Relaxed structures from a DFT study of Al on Pd's site paired with one Pd vacancy in PdAl (P213)

They can include metastable forms and reference structures, such as a clean host or a free molecule. Learned potentials proposed many of the starting structures, and made any amorphous part.

A periodic cell (Al65Pd62), relaxed in r2SCAN:
127
Lattice="9.731 9.731 0 9.731 0 9.731 9.731 -9.731 0" pbc="T T T"
Al 11.529 -6.524 0.696
Pd 10.453 -4.163 0.717
Pd 5.59 -4.147 0.715
Pd 15.312 -4.146 0.713
Pd 5.576 0.718 0.693
Pd 10.451 0.717 0.723
Pd 15.286 0.724 0.709
Al 6.543 3.188 0.747
Al 16.285 3.187 0.747
Pd 10.438 5.577 0.722
Al 11.447 7.951 0.749
Al 10.4 -9.022 0.753
Al 6.553 -1.68 0.759
Al 11.403 -1.681 0.759
Al 16.257 -1.675 0.752
Al 11.407 3.183 0.761
Pd 9.085 -6.683 1.696
Pd 13.895 -6.567 1.696
Al 8.069 -4.131 1.667
Al 12.924 -4.101 1.675
Pd 4.146 -1.7 1.704
Pd 9.012 -1.72 1.715
Pd 13.869 -1.714 1.719
Pd 18.774 -1.626 1.676
Al 3.274 0.825 1.685
Al 8.066 0.757 1.682
Al 12.906 0.755 1.678
Al 17.635 0.768 1.716
Pd 9.008 3.154 1.713
Pd 13.878 3.151 1.709
Al 8.054 5.639 1.68
Al 12.93 5.612 1.674
Pd 11.453 -5.584 3.146
Pd 16.313 -5.578 3.15
Pd 6.581 -0.716 3.143
Pd 21.164 -0.642 3.057
Pd 16.315 4.145 3.137
Pd 11.442 4.156 3.15
Al 10.486 -3.192 3.189
Al 15.344 -3.199 3.19
Pd 11.437 -0.72 3.16
Pd 16.282 -0.737 3.173
Al 5.646 1.686 3.184
Al 10.487 1.682 3.193
Al 15.326 1.68 3.204
Al 15.353 6.548 3.179
Al 10.477 6.562 3.18
Al 20.227 1.746 3.329
Al 13.847 -5.617 4.116
Pd 8.012 -3.16 4.136
Pd 17.751 -3.142 4.139
Al 8.971 -0.762 4.111
Al 13.822 -0.759 4.119
Al 18.699 -0.748 4.11
Pd 12.879 1.716 4.144
Al 8.978 4.116 4.102
Al 13.833 4.115 4.1
Al 18.703 4.114 4.096
Pd 12.871 6.6 4.132
Al 13.837 8.983 4.104
Pd 12.904 -8.011 4.169
Pd 12.877 -3.154 4.153
Pd 8.027 1.715 4.152
Pd 17.733 1.715 4.157
Pd 15.321 -9.009 5.582
Al 16.274 -6.541 5.619
Pd 10.447 -4.15 5.585
Pd 15.319 -4.146 5.591
Pd 20.18 -4.14 5.581
Al 11.407 -1.678 5.642
Al 16.265 -1.68 5.633
Al 21.132 -1.673 5.609
Pd 10.46 0.713 5.589
Pd 15.303 0.719 5.596
Pd 20.181 0.705 5.608
Al 11.419 3.199 5.616
Al 16.263 3.196 5.616
Al 21.151 3.202 5.644
Pd 15.307 5.582 5.571
Al 16.268 8.051 5.611
Al 12.919 -4.115 6.537
Al 17.789 -4.108 6.54
Al 8.062 0.752 6.543
Al 12.917 0.761 6.547
Al 17.781 0.754 6.549
Al 12.919 5.616 6.531
Al 17.773 5.611 6.532
Pd 13.885 -6.578 6.587
Pd 18.74 -6.575 6.57
Pd 9.017 -1.733 6.565
Pd 13.863 -1.708 6.594
Pd 18.737 -1.712 6.576
Pd 23.599 -1.717 6.566
Al 22.663 0.753 6.556
Pd 13.877 3.13 6.607
Pd 18.741 3.147 6.574
Pd 16.324 -5.593 8.02
Pd 21.193 -5.597 8.017
Pd 16.305 -0.721 8.025
Pd 21.171 -0.723 8.016
Pd 26.024 -0.716 8.005
Al 10.564 1.737 7.995
Pd 16.297 4.14 8.013
Pd 21.175 4.142 8.027
Al 15.338 6.536 8.047
Al 15.362 -3.194 8.05
Al 20.218 -3.187 8.051
Pd 11.429 -0.647 8.095
Al 15.36 1.674 8.061
Al 20.22 1.678 8.064
Al 25.098 1.68 8.055
Al 20.21 6.53 8.055
Al 18.657 8.925 8.913
Pd 17.81 -8.05 9.038
Al 18.723 -5.631 8.972
Pd 12.895 -3.175 8.992
Pd 17.755 -3.158 9.012
Pd 22.606 -3.154 9.008
Al 13.833 -0.758 8.977
Al 18.707 -0.762 8.976
Al 23.559 -0.768 8.971
Pd 17.757 1.707 9.013
Pd 22.615 1.712 9.013
Al 13.823 4.072 8.977
Al 18.697 4.103 8.969
Al 23.581 4.095 8.976
Pd 17.73 6.565 9.015
